Relaxed structures: Pm-3m LaSn3(110) on F-43m ZnSe(110)

2 cells of LaSn3(110) on 3 of ZnSe(110), with [1-10] along [1-1-2]; the film is strained by +2.2% and +2.2% in the plane and −1.4% along its normal. The learned potential PET-MAD placed the film on the substrate, for up to three pairs of terminations. DFT then relaxed up to 6 Å on each side of the interface, with the rest of the substrate held and the rest of the film rigid, and the same atoms of each slab alone.

The interface (8 La, 30 Se, 24 Sn and 30 Zn atoms), relaxed in r2SCAN+rVV10:
92
Lattice="3.9914 5.6447 0 -7.9828 5.6447 0 0 0 46.08" pbc="T T F"
Se -3.995 4.356 7.079
Se -0.003 4.356 7.079
Se -3.995 10.001 7.079
Zn -2 3.236 7.712
Zn 1.991 3.236 7.712
Zn -2 8.88 7.712
Zn -3.991 5.633 9.148
Zn 0.001 5.633 9.148
Zn -3.991 11.277 9.148
Se -5.988 7.052 9.249
Se -1.996 7.052 9.249
Se 1.995 7.052 9.249
Zn -1.994 2.833 11.248
Zn 1.997 2.833 11.248
Se -3.991 4.252 11.204
Se 0 4.252 11.204
Zn -1.994 8.478 11.248
Se -3.991 9.897 11.204
Zn 0 0 13.218
Se -1.996 1.411 13.218
Zn -3.991 5.645 13.218
Zn 0 5.645 13.218
Se -5.987 7.056 13.218
Se -1.996 7.056 13.218
Zn -1.996 2.822 15.213
Zn 1.996 2.822 15.213
Se -3.991 4.234 15.213
Se 0 4.234 15.213
Zn -1.996 8.467 15.213
Se -3.991 9.878 15.213
Zn 0 0 17.209
Se -1.996 1.411 17.209
Zn -3.991 5.645 17.209
Zn 0 5.645 17.209
Se -5.987 7.056 17.209
Se -1.996 7.056 17.209
Zn -1.996 2.822 19.205
Zn 1.996 2.822 19.205
Se -3.991 4.234 19.205
Se 0 4.234 19.205
Zn -1.996 8.467 19.205
Se -3.991 9.878 19.205
Zn -0.003 5.635 21.211
Zn -3.989 5.651 21.206
Se 1.994 7.045 21.188
Se -5.988 7.054 21.195
Se -1.986 7.057 21.19
Zn -3.984 11.279 21.181
Zn -2.022 2.873 23.137
Se -3.962 9.789 23.146
Zn 1.953 2.795 23.218
Se -0.014 4.227 23.199
Se -3.986 4.295 23.246
Zn -1.894 8.419 23.212
Zn 0.048 0.382 24.584
Se 1.921 7.034 25.102
Zn -4.013 5.744 25.237
Se -1.873 7.038 25.198
Se -6.02 7.188 25.291
Zn 0.033 5.343 25.419
Sn 0.183 3.635 27.561
La -1.821 8.657 27.774
Sn -3.841 5.703 27.879
La 2.338 6.289 27.889
Sn -4.92 8.812 29.147
Sn -6.641 5.978 29.304
Sn -2.799 3.296 29.407
Sn -0.752 5.957 29.392
La 0.234 3.135 30.974
Sn -1.846 8.927 31.023
Sn 2.27 5.913 31.085
La -3.758 6.102 31.07
Sn -2.765 3.221 32.655
Sn -6.756 6.043 32.655
Sn -0.769 6.043 32.655
Sn -4.761 8.866 32.655
Sn 0.229 3.221 34.322
Sn -3.763 6.043 34.322
La 2.224 6.043 34.322
La -1.767 8.866 34.322
Sn -2.728 3.272 35.929
Sn -0.799 6.003 35.933
Sn -6.719 6.094 35.929
Sn -4.79 8.825 35.933
La 0.227 3.227 37.611
La -3.765 6.049 37.611
Sn 2.22 6.047 37.729
Sn -1.771 8.869 37.729
Sn -2.927 3.007 39.074
Sn -6.919 5.829 39.074
Sn -0.607 6.279 39.07
Sn -4.599 9.102 39.07

The strained slab of Pm-3m LaSn3(110) alone (8 La and 24 Sn atoms), relaxed in r2SCAN+rVV10:
32
Lattice="3.9914 5.6447 0 -7.9828 5.6447 0 0 0 25.6" pbc="T T F"
Sn 0.268 3.198 7.093
Sn -3.724 6.021 7.093
La 2.274 6.014 7.407
La -1.718 8.836 7.407
Sn -2.618 3.329 8.685
Sn -0.817 5.875 8.685
Sn -6.609 6.151 8.685
Sn -4.808 8.698 8.685
La 0.282 3.192 10.528
La -3.71 6.014 10.528
Sn 2.269 6.02 10.538
Sn -1.722 8.842 10.538
Sn -2.714 3.194 12.105
Sn -6.706 6.016 12.105
Sn -0.718 6.016 12.105
Sn -4.71 8.838 12.105
Sn 0.279 3.194 13.773
Sn -3.712 6.016 13.773
La 2.275 6.016 13.773
La -1.716 8.838 13.773
Sn -2.677 3.244 15.379
Sn -0.748 5.975 15.383
Sn -6.669 6.067 15.379
Sn -4.739 8.798 15.383
La 0.277 3.199 17.061
La -3.714 6.022 17.061
Sn 2.271 6.02 17.179
Sn -1.721 8.842 17.179
Sn -2.877 2.979 18.524
Sn -6.868 5.802 18.524
Sn -0.557 6.252 18.52
Sn -4.548 9.074 18.52

The interface (8 La, 30 Se, 24 Sn and 30 Zn atoms), relaxed in r2SCAN+rVV10:
92
Lattice="3.9914 5.6447 0 -7.9828 5.6447 0 0 0 46.08" pbc="T T F"
Se -3.995 4.356 6.85
Se -0.003 4.356 6.85
Se -3.995 10.001 6.85
Zn -2 3.236 7.482
Zn 1.991 3.236 7.482
Zn -2 8.88 7.482
Zn -3.991 5.633 8.919
Zn 0.001 5.633 8.919
Zn -3.991 11.277 8.919
Se -5.988 7.052 9.02
Se -1.996 7.052 9.02
Se 1.995 7.052 9.02
Zn -1.994 2.833 11.018
Zn 1.997 2.833 11.018
Se -3.991 4.252 10.975
Se 0 4.252 10.975
Zn -1.994 8.478 11.018
Se -3.991 9.897 10.975
Zn 0 0 12.988
Se -1.996 1.411 12.988
Zn -3.991 5.645 12.988
Zn 0 5.645 12.988
Se -5.987 7.056 12.988
Se -1.996 7.056 12.988
Zn -1.996 2.822 14.984
Zn 1.996 2.822 14.984
Se -3.991 4.234 14.984
Se 0 4.234 14.984
Zn -1.996 8.467 14.984
Se -3.991 9.878 14.984
Zn 0 0 16.98
Se -1.996 1.411 16.98
Zn -3.991 5.645 16.98
Zn 0 5.645 16.98
Se -5.987 7.056 16.98
Se -1.996 7.056 16.98
Zn -1.996 2.822 18.975
Zn 1.996 2.822 18.975
Se -3.991 4.234 18.975
Se 0 4.234 18.975
Zn -1.996 8.467 18.975
Se -3.991 9.878 18.975
Zn 3.954 5.666 20.939
Se -5.987 7.005 20.913
Se -2.011 1.428 20.99
Zn -3.951 5.635 20.991
Zn -0.001 5.633 20.978
Se -1.977 7.075 20.973
Zn -6.027 8.379 22.901
Zn -1.98 8.583 22.894
Se -4.063 9.845 22.88
Zn -1.958 2.797 23.013
Se 0.012 4.239 22.989
Se -3.912 4.252 23.017
Se -6.098 6.8 24.771
Zn -0.074 5.827 24.866
Zn 3.674 5.284 25.043
Zn -3.887 5.715 25.011
Se -2.015 7.353 24.955
Se -2.008 1.448 25.113
Sn -5.073 8.566 26.583
Sn -1.204 4.623 26.925
Sn -3.88 5.397 27.838
La 1.934 5.893 27.93
La -2.107 8.412 27.924
Sn 0.427 2.566 28.044
Sn -3.023 2.959 29.656
Sn -7.056 5.573 29.745
Sn -0.991 5.772 29.658
Sn -4.991 8.625 29.723
Sn 2.03 5.673 31.284
La -3.982 5.786 31.303
Sn -1.886 8.544 31.29
La -0.033 2.912 31.374
Sn -3.02 2.879 32.993
Sn -7.012 5.701 32.993
Sn -1.025 5.701 32.993
Sn -5.016 8.524 32.993
Sn -0.03 2.894 34.623
Sn -4.021 5.716 34.623
La 1.985 5.729 34.575
La -2.006 8.551 34.575
Sn -1.039 5.683 36.171
Sn -5.03 8.505 36.171
Sn -3.135 2.71 36.368
Sn -7.127 5.533 36.368
La 0.004 2.922 37.818
La -3.988 5.744 37.818
Sn 1.97 5.762 38.281
Sn -2.022 8.584 38.281
Sn -3.073 2.835 39.324
Sn -7.064 5.657 39.324

The strained slab of Pm-3m LaSn3(110) alone (8 La and 24 Sn atoms), relaxed in r2SCAN+rVV10:
32
Lattice="3.9914 5.6447 0 -7.9828 5.6447 0 0 0 25.92" pbc="T T F"
Sn -1.39 5.581 6.643
Sn -5.381 8.404 6.643
Sn -0.291 3.018 7.717
Sn -4.282 5.841 7.717
La 1.954 5.744 8.041
La -2.038 8.566 8.041
Sn -1.045 5.627 9.591
Sn -5.037 8.45 9.591
Sn -3.074 2.841 9.76
Sn -7.066 5.663 9.76
La 0.018 2.962 11.319
La -3.974 5.784 11.319
Sn 1.972 5.797 11.29
Sn -2.019 8.619 11.29
Sn -3.038 2.909 12.983
Sn -7.029 5.732 12.983
Sn -1.042 5.732 12.983
Sn -5.033 8.554 12.983
Sn -0.047 2.924 14.612
Sn -4.039 5.747 14.612
La 1.968 5.759 14.564
La -2.024 8.581 14.564
Sn -1.056 5.713 16.16
Sn -5.047 8.536 16.16
Sn -3.153 2.74 16.358
Sn -7.144 5.563 16.358
La -0.013 2.952 17.807
La -4.005 5.774 17.807
Sn 1.952 5.792 18.271
Sn -2.039 8.614 18.271
Sn -3.09 2.865 19.314
Sn -7.081 5.687 19.314

The interface (8 La, 30 Se, 24 Sn and 30 Zn atoms), relaxed in r2SCAN+rVV10:
92
Lattice="3.9914 5.6447 0 -7.9828 5.6447 0 0 0 46.08" pbc="T T F"
Se -3.995 4.356 7.073
Se -0.003 4.356 7.073
Se -3.995 10.001 7.073
Zn -2 3.236 7.706
Zn 1.991 3.236 7.706
Zn -2 8.88 7.706
Zn -3.991 5.633 9.142
Zn 0.001 5.633 9.142
Zn -3.991 11.277 9.142
Se -5.988 7.052 9.243
Se -1.996 7.052 9.243
Se 1.995 7.052 9.243
Zn -1.994 2.833 11.242
Zn 1.997 2.833 11.242
Se -3.991 4.252 11.198
Se 0 4.252 11.198
Zn -1.994 8.478 11.242
Se -3.991 9.897 11.198
Zn 0 0 13.211
Se -1.996 1.411 13.211
Zn -3.991 5.645 13.211
Zn 0 5.645 13.211
Se -5.987 7.056 13.211
Se -1.996 7.056 13.211
Zn -1.996 2.822 15.207
Zn 1.996 2.822 15.207
Se -3.991 4.234 15.207
Se 0 4.234 15.207
Zn -1.996 8.467 15.207
Se -3.991 9.878 15.207
Zn 0 0 17.203
Se -1.996 1.411 17.203
Zn -3.991 5.645 17.203
Zn 0 5.645 17.203
Se -5.987 7.056 17.203
Se -1.996 7.056 17.203
Zn -1.996 2.822 19.199
Zn 1.996 2.822 19.199
Se -3.991 4.234 19.199
Se 0 4.234 19.199
Zn -1.996 8.467 19.199
Se -3.991 9.878 19.199
Se -1.971 1.424 21.174
Zn -7.961 5.644 21.182
Zn -4.031 5.643 21.191
Zn 0.021 5.671 21.174
Se -2.012 7.023 21.167
Se -5.99 7.092 21.239
Zn -1.968 2.965 23.072
Se -4.054 4.202 23.159
Se 0.046 4.294 23.18
Zn -1.984 8.365 23.197
Se -3.949 9.841 23.183
Zn 1.993 2.835 23.289
Zn 0.086 0.38 24.706
Se -1.979 1.53 25.018
Se -2.057 6.839 25.103
Zn -4.166 5.518 25.213
Zn 0.072 5.596 25.27
Se -5.97 7.222 25.39
Sn -4.956 4.477 27.583
Sn 1.073 4.842 27.614
Sn -2.699 7.771 27.632
Sn -1.201 1.802 27.704
Sn -3.954 10.45 28.793
Sn 0.046 7.531 28.994
La -5.903 7.582 28.951
La -1.957 4.745 29.202
Sn -4.986 4.774 30.747
Sn 1.067 4.706 30.782
Sn -0.765 2.039 30.928
Sn -3.103 7.434 30.944
Sn -1.936 4.754 32.423
Sn -5.927 7.576 32.423
La 0.06 7.576 32.423
La -3.932 10.399 32.423
Sn -0.938 1.931 34.09
Sn -4.929 4.754 34.09
Sn 1.058 4.754 34.09
Sn -2.934 7.576 34.09
La -1.939 4.753 35.63
La -5.931 7.575 35.63
Sn 0.055 7.572 35.639
Sn -3.936 10.395 35.639
Sn -0.832 2.083 37.564
Sn 0.944 4.592 37.576
Sn -4.824 4.905 37.564
Sn -3.047 7.415 37.576
La 0.057 7.577 38.763
La -3.934 10.399 38.763
Sn -1.941 4.76 39.124
Sn -5.933 7.582 39.124

The strained slab of Pm-3m LaSn3(110) alone (8 La and 24 Sn atoms), relaxed in r2SCAN+rVV10:
32
Lattice="3.9914 5.6447 0 -7.9828 5.6447 0 0 0 25.6" pbc="T T F"
Sn -1.109 1.713 7.043
Sn -5.101 4.535 7.042
Sn 1.191 4.969 7.041
Sn -2.801 7.792 7.042
Sn 0.041 7.574 8.391
Sn -3.951 10.397 8.392
La -1.953 4.75 8.528
La -5.943 7.573 8.528
Sn -0.934 1.953 10.204
Sn 1.024 4.724 10.202
Sn -4.926 4.775 10.204
Sn -2.968 7.546 10.203
Sn -1.951 4.747 11.821
Sn -5.942 7.569 11.821
La 0.045 7.569 11.821
La -3.947 10.392 11.821
Sn -0.953 1.925 13.488
Sn -4.944 4.747 13.488
Sn 1.043 4.747 13.488
Sn -2.949 7.569 13.488
La -1.954 4.746 15.028
La -5.945 7.568 15.028
Sn 0.04 7.566 15.037
Sn -3.951 10.388 15.037
Sn -0.847 2.076 16.962
Sn 0.93 4.586 16.974
Sn -4.838 4.899 16.962
Sn -3.062 7.408 16.974
La 0.042 7.57 18.161
La -3.949 10.392 18.161
Sn -1.956 4.753 18.522
Sn -5.947 7.575 18.522
